Relaxed crystal structures

OsO2 (P21/c), relaxed in PBEsol:
{"group": "P2_1/c", "cell": {"a": 4.923, "b": 4.525, "c": 5.593, "beta": 96.87}, "sites": [["Os", "4e", 0.2341, -0.0075, 0.1276], ["O", "4e", 0.0868, 0.2226, 0.3779], ["O", "4e", 0.4144, 0.7133, 0.3697]]}
